Relaxed surfaces of Y3Al5O12 (Ia-3d)

Miller indices refer to the conventional cell with roughly a = 12.0 Å. A slab's termination, or an adsorbate's site, needn't be the most stable one. Unless it was free, the lattice is the bulk crystal's, which may come from another functional.

A (411) slab (80 Al, 192 O and 48 Y atoms), relaxed in r2SCAN with the first 134 atoms held:
320
Lattice="16.9854 0 0 -8.4927 18.0157 0 0 0 28.4199" pbc="T T F"
Al 3.185 7.006 11.923
Y 11.677 7.006 11.923
O 3.242 8.772 11.906
O 9.181 10.571 11.896
Al -7.431 16.014 11.923
Y 1.062 16.014 11.923
O 10.018 0.256 12.08
O -3.409 8.536 12.073
O 0.167 11.062 12.07
O 5.939 15.679 12.196
Al 2.123 3.503 12.277
Al 10.616 3.503 12.277
Y 2.123 12.511 12.277
Y 10.616 12.511 12.277
O 5.939 9.342 12.359
O 1.525 6.75 12.475
O 0.167 13.959 12.484
O -3.409 16.486 12.481
Y 3.185 0 12.631
Al 11.677 0 12.631
Y 1.062 9.008 12.631
Al 9.554 9.008 12.631
O 3.242 16.25 12.649
O -2.721 11.157 12.749
O 9.181 14.451 12.658
O 13.427 5.759 12.77
O -0.837 17.298 12.768
O 1.693 1.913 12.917
O -1.004 2.641 12.923
O 4.414 6.25 12.943
Al 0 1.001 12.985
Al 8.493 1.001 12.985
Al -4.246 10.009 12.985
Al 4.246 10.009 12.985
O 4.079 13.768 13.026
O -7.488 17.377 13.047
O 15.293 0.089 13.053
O 9.33 2.72 13.202
O 11.214 8.86 13.221
O -4.935 14.259 13.2
Al 5.308 2.002 13.339
Y 13.801 2.002 13.339
O 5.251 3.768 13.321
O -0.688 5.567 13.312
Al -1.062 11.01 13.339
Y 7.431 11.01 13.339
O 11.902 3.531 13.489
O 8.325 6.058 13.485
O 6.967 13.267 13.495
O 2.554 10.675 13.611
Y -2.123 7.507 13.693
Y 6.37 7.507 13.693
Al -2.123 16.514 13.693
Al 6.37 16.514 13.693
O 2.554 4.338 13.774
O 6.967 1.746 13.89
O 8.325 8.955 13.9
O -5.083 11.482 13.897
Al -1.062 4.003 14.046
Y 7.431 4.003 14.046
Y -3.185 13.011 14.046
Al 5.308 13.011 14.046
O -0.688 9.446 14.073
O 5.251 11.245 14.064
O 12.051 0.754 14.185
O 11.214 6.153 14.165
O 9.33 12.293 14.183
O -1.693 14.924 14.332
O 1.004 15.652 14.338
O 4.079 1.245 14.359
Al 4.246 5.004 14.4
Al 12.739 5.004 14.4
O 4.414 8.763 14.442
Al 0 14.012 14.4
Al 8.493 14.012 14.4
O -1.004 12.372 14.462
O 1.693 13.1 14.469
O 14.264 3.856 14.636
O -3.558 9.255 14.616
O 7.656 15.731 14.617
O 9.181 0.562 14.727
O -5.251 16.779 14.737
Y 1.062 6.005 14.754
Al 9.554 6.005 14.754
Al -5.308 15.013 14.754
Y 3.185 15.013 14.754
O 0.167 1.054 14.901
O 1.525 8.263 14.91
O 5.083 16.542 14.904
O 5.939 5.671 15.027
Y 2.123 2.502 15.108
Y 10.616 2.502 15.108
Al 2.123 11.51 15.108
Al 10.616 11.51 15.108
O -2.554 17.349 15.189
O 0.167 3.951 15.315
O 13.576 6.478 15.312
O 10.018 14.757 15.306
O 9.181 4.442 15.489
O 3.242 6.241 15.479
Al 3.185 8.007 15.462
Y 11.677 8.007 15.462
Y -7.431 17.015 15.462
Al 1.062 17.015 15.462
O 14.264 1.149 15.58
O -0.837 7.289 15.599
O 4.935 13.765 15.601
O 10.186 9.92 15.747
Al 4.246 0 15.816
Al 12.739 0 15.816
Al 0 9.008 15.816
Al 8.493 9.008 15.816
O 7.488 10.648 15.754
O -4.079 14.257 15.774
O 4.079 3.759 15.857
O 9.497 7.368 15.878
O 6.8 8.096 15.884
O 12.051 4.25 16.031
O 0.837 10.727 16.033
O 7.804 13.574 16.143
O 2.721 16.867 16.052
Y 7.431 1.001 16.17
Al 15.924 1.001 16.17
Al -3.185 10.009 16.17
Y 5.308 10.009 16.17
O -3.242 11.775 16.152
O 6.967 3.258 16.326
O 3.409 11.538 16.32
O -0.167 14.065 16.316
O 2.554 0.666 16.442
Al -2.123 6.506 16.524
Al 6.37 6.506 16.524
Y -2.123 15.514 16.524
Y 6.37 15.514 16.524
O 7.479 7.808 7.983
O 2.889 7.716 8.109
Y 6.386 9.725 8.099
O -5.96 14.536 8.298
O 5.518 5.84 8.807
O -6.981 17.718 8.768
O 0.417 2.685 8.942
Al 4.285 7.071 8.922
O 5.085 11.165 8.904
O -4.896 11.689 8.932
Al 7.112 6.458 9.042
Y -5.289 16.441 8.976
O 11.903 0.931 9.09
O 9.716 10.353 9.151
O 4.894 0.214 9.29
O 8.817 3.068 9.259
Y 9.403 8.227 9.337
Al -5.944 13.171 9.289
Al 1.689 7.389 9.383
Al 3.37 17.222 9.415
Y 1.871 4.114 9.469
Y 10.482 4.507 9.536
O 8.744 5.971 9.523
O 5.121 8.543 9.473
Al 1.154 1.15 9.567
O 14.549 1.354 9.706
O 0.693 6.051 9.66
Al 11.437 10.269 9.736
O 1.71 17.006 9.686
O 2.747 1.948 9.833
O 11.472 8.495 9.766
Y 3.051 10.094 9.826
O 5.739 3.019 9.913
O 7.51 9.59 9.929
Y 9.753 1.083 9.997
O 1.551 11.525 9.979
O -3.535 15.598 10.037
O 4.644 16.325 10.049
Al 4.492 1.711 10.064
O -1.617 10.138 10.097
O -1.108 12.695 10.114
O 12.341 5.566 10.231
O 1.281 8.839 10.184
O 9.486 12.706 10.207
Al 12.934 1.824 10.285
O 3.338 6.485 10.27
Al 8.58 11.159 10.31
Al -0.149 11.25 10.305
Al 7.445 2.949 10.378
Al 5.312 12.058 10.44
Y -1.097 2.916 10.548
Y -3.24 12.105 10.517
O 5.268 13.758 10.543
O -0.702 15.641 10.565
O 11.13 2.766 10.741
O -1.611 5.189 10.731
O 8.237 16.036 10.749
Y -2.21 17.185 10.687
Al 6.294 8.671 10.813
O -5.027 13.493 10.797
Y 6.568 17.493 10.768
O 0.029 0.973 11.027
O 6.833 6.974 10.973
Al -2.024 8.768 11.01
O 7.028 11.843 10.985
O 3.339 3.958 11.13
O 2.527 14.362 11.127
O 7.838 1.419 11.158
O 13.665 3.216 11.233
Y 5.208 4.821 11.188
Al 13.72 4.972 11.181
Al -1.069 14.086 11.203
Y 7.32 14.158 11.314
O -5.789 16.191 11.307
O 0.761 4.169 11.38
O -4.948 10.727 11.366
O 7.449 4.407 11.498
Al -0.087 5.885 11.472
O 9.392 7.643 11.526
O 4.123 11.197 11.467
Al 4.206 14.99 11.481
O 10.102 5.08 11.644
Al 8.496 5.948 11.588
Al -4.219 14.995 11.588
O 12.899 0.711 11.662
O -0.856 7.723 11.717
O 4.8 1.305 11.797
O -2.698 13.805 11.902
O 10.969 12.327 16.596
O -0.198 16.875 16.613
O 11.888 1.486 16.748
O -1.538 9.712 16.696
O 5.268 1.223 16.828
Y 13.8 3.009 16.795
Al 7.559 12.007 16.813
Y -1.124 12.074 16.792
Al 5.298 2.986 16.925
O 7.841 17.425 16.879
O 3.475 8.884 16.99
O 2.617 14.155 17.009
O 9.37 2.389 17.121
Al 8.564 4.109 17.142
O -1.66 4.929 17.145
O 12.56 9.33 17.149
O 1.035 5.692 17.217
Al 4.097 13.104 17.237
O -1.003 2.369 17.257
Al 0.09 4.001 17.27
O 7.683 5.707 17.333
Al -4.339 13.032 17.27
O -4.07 16.77 17.27
O 1.774 3.077 17.376
O 4.985 17.253 17.416
O 11.764 6.751 17.535
Y 9.615 14.135 17.533
Y 3.29 4.958 17.646
Al 11.617 4.997 17.609
O 4.987 6.59 17.555
O 0.67 8.661 17.674
O 8.409 9.247 17.734
Al 0.977 14.09 17.67
O 6.115 11.776 17.806
O -2.678 13.706 17.911
Y 10.477 10.441 18.014
Y 2.065 10.626 17.969
O 4.992 14.452 18.031
Al 2.268 1.435 18.066
Al 10.635 1.551 18.146
O 9.959 4.837 18.117
O -2.687 7.272 18.057
O -6.893 16.277 18.146
O -5.357 14.226 18.156
Al 4.16 7.868 18.338
O 8.679 12.167 18.283
Y 3.116 16.144 18.274
O 7.479 0.525 18.431
O 4.754 3.651 18.417
Al 1.058 7.02 18.404
Y 9.288 7.002 18.399
O 0.483 12.506 18.446
Al 0.041 17.041 18.415
Al 12.54 8.097 18.479
Al -5.1 15.914 18.452
O 1.693 17.895 18.52
O 12.969 4.297 18.553
O 7.561 15.334 18.562
Al 8.534 17.17 18.583
O -4.705 11.718 18.733
O 3.563 12.118 18.708
O 1.042 15.459 18.712
O -1.516 16.053 18.717
O 0.828 0.785 18.828
Y -1.309 8.801 18.849
O 5.389 9.12 18.751
Y 5.436 0.018 18.91
O 13.89 1.513 18.942
O 2.745 7.011 18.918
O -1.791 11.148 19.03
Al 5.575 17.751 19.031
O 3.586 1.061 19.13
O -0.182 4.012 19.103
O 10.916 8.628 19.054
Al 7.233 9.059 19.146
Al -3.457 10.801 19.35
Al 7.265 12.133 19.328
Y -1.852 5.253 19.392
Al -2.463 14.741 19.435
Al 6 14.873 19.422
O 11.353 2.315 19.539
O -0.303 7.013 19.547
Y -0.92 2.014 19.556
O 7.212 17.772 19.618
Al 12.965 2.875 19.701
O -3.42 9.119 19.687
O -3.881 15.856 19.747
O 7.829 7.619 19.782
O 4.939 16.284 19.849
Y 4.826 11.019 19.906
Al -0.656 12.272 19.871
O 7.077 10.591 20.084
O 2.865 9.95 20.167
O 6.301 13.28 20.184
O -1.564 13.606 20.432
O 14.416 3.482 20.546
O 0.2 10.979 20.75
Al 1.579 10.172 21.249

A (310) slab (60 Al, 144 O and 36 Y atoms), relaxed in r2SCAN with the first 102 atoms held:
240
Lattice="12.0105 0 0 -6.0052 18.9902 0 0 0 28.0027" pbc="T T F"
O -4.791 18.832 11.673
O -1.789 9.037 11.822
O 7.219 0.541 11.906
Y 3.003 3.323 11.888
Al 9.008 3.323 11.888
Y 0 17.566 11.888
Al 6.005 17.566 11.888
O 5.4 2.883 12.045
O 3.371 12.153 11.97
O 2.397 17.177 12.147
O 7.794 10.186 12.205
O 0.605 3.582 12.278
Al 3.003 0 12.363
Al 9.008 0 12.363
O 2.634 5.689 12.374
O 0.368 7.607 12.372
Al 0 9.495 12.363
Al 6.005 9.495 12.363
O -0.368 11.384 12.355
O -2.634 13.302 12.353
O -0.605 15.408 12.449
O 4.216 8.804 12.521
O 9.613 1.814 12.579
O 6.61 16.107 12.682
Y 0 1.424 12.838
Al 6.005 1.424 12.838
O 8.639 6.837 12.757
Y -3.003 15.667 12.838
Al 3.003 15.667 12.838
O 4.791 18.449 12.821
O 1.789 9.953 12.904
O 4.791 0.158 13.054
O 5.637 13.687 13.122
O 2.397 1.581 13.278
O 8.403 4.117 13.347
Al -1.501 12.344 13.313
Y 1.501 12.344 13.313
Al 4.504 12.344 13.313
Y 7.507 12.344 13.313
O 5.637 11.001 13.503
O -1.214 5.539 13.572
O 1.789 14.735 13.721
Al 0 4.273 13.787
Y 6.005 4.273 13.787
O 4.791 6.238 13.805
Al 3.003 9.02 13.787
Y 9.008 9.02 13.787
O 6.61 8.58 13.944
O -3.371 17.85 13.869
O 3.608 3.884 14.046
O 4.216 15.883 14.104
O -0.605 9.279 14.177
O 8.639 0.008 14.252
O 6.61 2.115 14.348
Al 3.003 5.697 14.262
Al 9.008 5.697 14.262
O -2.634 11.386 14.273
O -0.368 13.304 14.271
Al 0 15.192 14.262
Al 6.005 15.192 14.262
O 0.368 17.081 14.254
O -4.216 14.502 14.42
O 2.397 7.511 14.478
O -0.605 2.814 14.581
Al 3.003 2.374 14.737
Y 9.008 2.374 14.737
O 1.214 5.156 14.72
Y 0 7.121 14.737
Al 6.005 7.121 14.737
O 3.371 12.534 14.656
O -1.789 15.65 14.803
O 0.368 0.393 15.021
O 7.219 5.855 14.953
O 9.613 7.278 15.177
O 3.608 9.814 15.246
Al -4.504 18.041 15.212
Y -1.501 18.041 15.212
Al 1.501 18.041 15.212
Y 4.504 18.041 15.212
O 6.374 16.698 15.402
O 1.214 11.236 15.471
O 4.216 1.441 15.62
Al 0 9.97 15.687
Y 6.005 9.97 15.687
O 7.219 11.935 15.704
Al -3.003 14.717 15.687
Y 3.003 14.717 15.687
O 9.376 4.557 15.768
O 5.4 14.277 15.843
O 8.403 9.581 15.945
O 1.789 2.59 16.003
O 0.605 14.976 16.076
O 6.374 0.011 16.17
Al 0 1.899 16.161
Al 6.005 1.899 16.161
O 5.637 3.787 16.153
O 3.371 5.706 16.151
O 5.4 7.812 16.247
Al -3.003 11.394 16.161
Al 3.003 11.394 16.161
O 2.634 17.083 16.172
O 10.222 1.208 16.319
O 9.712 5.953 7.699
O 7.31 7.493 7.943
O 2.41 5.354 8.159
Y -0.063 5.865 8.187
Al 6.15 6.231 8.24
O 1.399 7.932 8.162
Y -2.841 10.684 8.166
O -0.657 10.462 8.275
O 3.267 2.104 8.401
O 11.615 0.189 8.469
O 4.676 7.166 8.49
O 7.002 11.093 8.455
O 9.136 1.946 8.616
O -0.668 3.975 8.741
Al 2.847 6.987 8.656
Al 9.067 7.281 8.683
O 3.976 10.103 8.704
Al 3.8 11.776 8.73
O 6.69 4.766 8.807
Al 2.986 3.808 8.944
Y 9.109 4.125 8.926
Al 0.138 8.947 8.904
O -3.514 18.001 8.862
O -1.181 7.799 9.045
Y 6.073 9.044 9.059
O 2.303 12.36 9.308
Y 1.42 0.892 9.361
Al 10.455 1.038 9.37
O 5.673 2.387 9.382
O 8.57 9.119 9.419
O 4.941 12.898 9.402
Al 4.423 1.154 9.493
Y 7.37 1.167 9.738
O -0.41 18.784 9.754
Al 6.299 11.824 9.895
O 1.68 3.329 10.005
O -1.23 13.805 10.02
Al -3.117 16.882 10.005
O -2.498 11.528 10.135
Y -0.122 11.809 10.062
Y 3.074 16.837 10.074
O 4.182 4.509 10.18
O 8.667 6.427 10.165
O 0.983 15.985 10.178
Al 5.981 3.833 10.389
O 0.377 5.763 10.41
O 2.746 7.514 10.421
O -3.594 15.195 10.433
O 3.302 18.93 10.389
O -0.481 1.869 10.54
Al -0.047 3.678 10.476
O 0.733 9.729 10.452
O 5.271 16.697 10.506
Al -2.913 13.443 10.605
O 7.776 3.218 10.653
O 5.555 10.476 10.781
O 7.317 12.904 10.795
Al 2.758 13.31 10.77
O 3.331 1.131 10.891
Y 3.001 9.775 10.924
Al 0.006 14.756 10.916
O 10.214 4.277 11.023
Al -2.998 9.934 10.961
Y 5.915 14.736 11.039
O 6.356 7.99 11.101
O 1.079 13.376 11.267
O 3.533 14.812 11.27
Al 1.493 6.614 11.444
Al 7.506 6.625 11.45
Y -1.489 6.505 11.524
O -2.37 17.345 11.491
O 6.328 5.339 11.565
Y 4.508 6.551 11.601
O -2.422 13.197 16.328
O 0.603 8.491 16.358
O -1.219 10.916 16.521
O -3.383 18.233 16.475
O 7.744 2.287 16.579
Y 0.03 12.798 16.645
Al 6.02 12.823 16.611
Al 8.992 7.987 16.749
Y 2.993 7.913 16.901
O 4.823 11.608 16.887
Y 1.462 4.748 17.141
O 2.455 13.074 17.112
O -0.252 3.377 17.172
Al 10.439 4.45 17.206
Al 4.467 4.71 17.193
Y 7.481 4.695 17.158
O -0.681 5.993 17.188
O -3.556 15.484 17.229
O -1.237 16.933 17.306
O 7.773 6.982 17.49
O 2.664 10.214 17.621
Y 6.008 15.733 17.562
Al 0.039 15.754 17.597
Y 3.137 1.594 17.713
Al 9.023 1.713 17.653
O 4.819 17.691 17.684
O 0.738 1.036 17.785
O -1.707 8.373 17.791
O 5.396 1.679 17.902
Al 6.023 7.474 17.901
Al -0.018 7.646 17.909
O 3.575 15.462 17.947
Al -2.988 17.287 17.925
O 3.262 3.755 18.037
O 5.68 5.657 18.025
O 1.567 6.766 18.02
O 6.493 9.355 18.023
O -3.43 11.435 18.009
Al 2.876 17.311 17.953
O 9.265 3.476 18.201
O 6.609 13.574 18.191
O -0.749 14.3 18.252
Al -5.795 18.544 18.292
O 8.547 0.12 18.366
O 1.197 16.798 18.401
Y -2.91 13.512 18.545
Y -0.069 18.736 18.462
O 4.408 7.965 18.623
O 0.39 11.721 18.694
Al 2.827 13.967 18.738
O -4.748 17.226 18.677
O -2.285 18.633 18.88
Al 1.524 10.338 19.028
Al 7.547 10.311 19.048
O 0.355 9.033 19.079
Y -1.537 10.199 19.05
Y 4.376 9.976 19.216
Al 5.655 12.758 19.407
Al -0.035 13.221 19.584
O 4.165 13.375 19.657
O 1.433 14.084 19.733
O 6.264 11.276 19.869
O 8.741 9.664 20.044
O -1.651 12.734 20.068
O 2.681 10.448 20.274

A (211) slab (60 Al, 144 O and 36 Y atoms), relaxed in r2SCAN with the first 106 atoms held:
240
Lattice="10.4014 0 0 0 16.9854 0 0 0 30.0098" pbc="T T F"
O 9.931 0.167 11.869
Y 7.801 1.062 11.888
Y 2.6 7.431 11.888
O 4.73 8.325 11.869
Al 7.801 9.554 11.888
Al 2.6 15.924 11.888
O 2.996 2.554 12.059
O 8.197 5.939 12.059
O 9.505 9.181 12.169
O 4.305 16.297 12.169
O 10.263 4.079 12.338
O 5.062 4.414 12.338
O 7.772 3.242 12.65
O 2.571 5.251 12.65
O 2.298 11.902 12.553
O 9.837 12.051 12.639
O 4.637 13.427 12.639
O 7.498 13.576 12.553
O 5.671 1.525 12.653
O 0.471 6.967 12.653
Al 6.067 3.185 13.114
Al 0.867 5.308 13.114
O 1.595 9.33 13.05
Y 6.067 11.677 13.114
Y 0.867 13.801 13.114
O 6.796 16.148 13.05
O 6.796 9.497 13.34
O 1.595 15.981 13.34
O 0.896 1.693 13.544
O 6.097 6.8 13.544
Al 0 0 13.727
Al 5.201 0 13.727
Al 2.6 2.123 13.727
Al 7.801 6.37 13.727
Al 0 8.493 13.727
Al 5.201 8.493 13.727
Al 2.6 10.616 13.727
Al 7.801 14.862 13.727
O 4.305 10.186 13.909
O 9.505 15.293 13.909
O 8.806 1.004 14.113
O 3.606 7.488 14.113
Y 9.535 3.185 14.34
Y 4.334 5.308 14.34
Al 9.535 11.677 14.34
Al 4.334 13.801 14.34
O 3.606 0.837 14.403
O 8.806 7.656 14.403
O 5.765 3.558 14.814
O 0.564 4.935 14.814
O 9.931 10.018 14.801
O 7.83 11.735 14.804
O 2.63 13.743 14.804
O 4.73 15.46 14.801
O 2.903 3.409 14.9
O 8.104 5.083 14.9
O 5.339 12.572 15.115
O 0.139 12.906 15.115
O 6.097 0.688 15.284
O 0.896 7.804 15.284
O 2.204 11.046 15.394
O 7.405 14.432 15.394
Al 7.801 1.062 15.565
Al 2.6 7.431 15.565
O 5.671 8.66 15.585
Y 7.801 9.554 15.565
Y 2.6 15.924 15.565
O 0.471 16.818 15.585
O 8.104 2.721 16.093
O 2.903 5.772 16.093
Y 4.334 2.123 16.178
Al 1.734 4.246 16.178
Al 6.934 4.246 16.178
Y 9.535 6.37 16.178
Y 4.334 10.616 16.178
Al 1.734 12.739 16.178
Al 6.934 12.739 16.178
Y 9.535 14.862 16.178
O 0.564 2.721 16.264
O 5.765 5.772 16.264
Al 0.867 1.062 16.791
Al 6.067 7.431 16.791
O 2.996 8.66 16.772
Y 0.867 9.554 16.791
Y 6.067 15.924 16.791
O 8.197 16.818 16.772
O 6.464 11.046 16.962
O 1.263 14.432 16.962
O 2.571 0.688 17.073
O 7.772 7.804 17.073
O 3.328 12.572 17.241
O 8.529 12.906 17.241
O 5.765 3.409 17.457
O 2.903 3.558 17.542
O 8.104 4.935 17.542
O 0.564 5.083 17.457
O 9.138 10.018 17.556
O 0.837 11.735 17.553
O 6.038 13.743 17.553
O 3.938 15.46 17.556
O 5.062 0.837 17.953
Y 9.535 3.185 18.017
Y 4.334 5.308 18.017
O 10.263 7.656 17.953
Al 9.535 11.677 18.017
Al 4.334 13.801 18.017
O 1.419 4.668 7.734
O 2.037 9.77 7.857
O 4.356 11.808 7.878
O 5.188 4.571 8.044
O 3.337 7.212 8.049
O 9.399 13.951 8.023
O 6.347 15.111 8.049
O 8.2 0.529 8.148
O 7.815 3.249 8.172
Y 3.018 3.353 8.206
Y 7.769 5.468 8.272
Al 2.913 11.113 8.39
O 7.712 10.198 8.482
O 2.766 15.415 8.487
O 3.066 1.259 8.593
O 8.463 7.491 8.554
Al 7.86 14.38 8.558
Al 9.004 1.969 8.744
Al 4.509 6.153 8.687
Al 2.18 8.278 8.785
Al 4.478 15.04 8.757
O 0.411 1.586 8.908
O 6.081 6.908 8.943
Al 1.775 0.053 8.983
Al 6.989 8.521 9.006
Al 9.29 10.498 9.012
Al 6.817 16.939 9.014
Y 5.972 11.656 9.214
Y 0.808 13.894 9.179
Al 6.189 3.307 9.251
Al 0.961 5.237 9.29
O 5.456 9.478 9.32
O 0.362 15.981 9.368
O 10.368 9.324 9.606
O 5.207 16.365 9.703
O 9.625 5.186 9.817
O 1.288 6.958 9.787
O 2.24 12.033 9.778
O 6.441 1.573 9.871
O 7.403 13.351 9.918
O 4.484 3.247 10.002
O 9.776 11.877 9.95
O 4.581 13.699 9.959
O 1.947 4.041 10.209
O 7.046 4.571 10.239
O 7.846 16.074 10.336
O 3.997 5.9 10.448
O 2.716 9.153 10.369
O 9.012 2.511 10.537
Y 9.56 7.419 10.52
Y 4.274 1.171 10.64
Al 4.415 9.56 10.678
Al 9.618 15.908 10.655
O 2.167 0.231 10.794
O 7.395 8.304 10.779
Y 0.818 2.168 11.068
O 4.62 11.264 11.141
Al 8.658 4.253 11.219
Y 6.065 6.377 11.234
Y 0.848 10.618 11.197
Al 8.645 12.737 11.224
Al 3.433 12.784 11.167
O 9.854 14.225 11.171
Al 3.506 4.232 11.254
Y 5.981 14.828 11.285
O 7.511 11.204 11.406
O 2.289 14.259 11.395
O 10.272 0.967 18.288
O 5.053 7.535 18.279
O 9.576 15.257 18.545
Al 3.48 0.02 18.58
Al 6.138 2.119 18.57
Al 0.938 6.379 18.573
Al 8.679 8.496 18.601
Al 3.438 8.577 18.603
O 4.377 10.254 18.576
Al 6.127 10.587 18.598
Al 0.892 14.829 18.611
Al 8.647 16.929 18.595
O 7.823 1.62 18.856
O 2.626 6.88 18.87
O 1.84 9.51 19.056
O 7.059 15.948 19.099
Al 2.546 3.212 19.223
Al 7.743 5.28 19.226
O 7.1 9.292 19.245
Y 2.438 11.704 19.216
O 1.908 16.143 19.248
Y 7.803 13.788 19.273
O 0.862 3.231 19.702
O 6.057 5.263 19.69
O 9.175 11.987 19.674
O 3.961 13.425 19.716
O 2.97 1.576 19.803
O 8.17 6.899 19.832
O 6.45 11.848 19.846
O 1.224 13.653 19.92
O 8.67 4.04 20.063
O 3.474 4.44 20.068
O 5.817 2.677 20.198
O 0.616 5.809 20.204
O 9.541 9.092 20.27
O 4.311 16.343 20.259
Y 0.781 1.041 20.397
Y 5.985 7.493 20.371
O 9.116 16.972 20.541
O 3.898 8.585 20.58
Al 0.855 9.509 20.574
Al 6.036 15.968 20.567
Al 5.247 12.773 20.748
O 1.117 11.219 20.941
Y 2.681 15.003 20.937
Al 10.219 4.058 21.042
Al 5.024 4.456 21.039
O 6.134 14.255 21.033
Y 7.894 1.91 21.088
Y 2.702 6.602 21.093
Y 7.962 10.479 21.114
Al 10.15 12.419 21.129
O 9.262 14.038 21.25
Al 9.816 15.609 21.35
Y 4.541 1.521 21.535
Y 9.755 6.989 21.522
Al 4.651 9.874 21.475
O 4.734 6.151 21.647
O 4.314 11.54 21.576
O 6.403 0.327 21.651
O 9.934 2.357 21.658
O 1.223 8.159 21.662
O 0.991 16.105 21.822
O 6.2 9.269 21.876
O 9.218 11.534 22.313
O 4.843 3.361 22.399
O 10.006 5.141 22.401
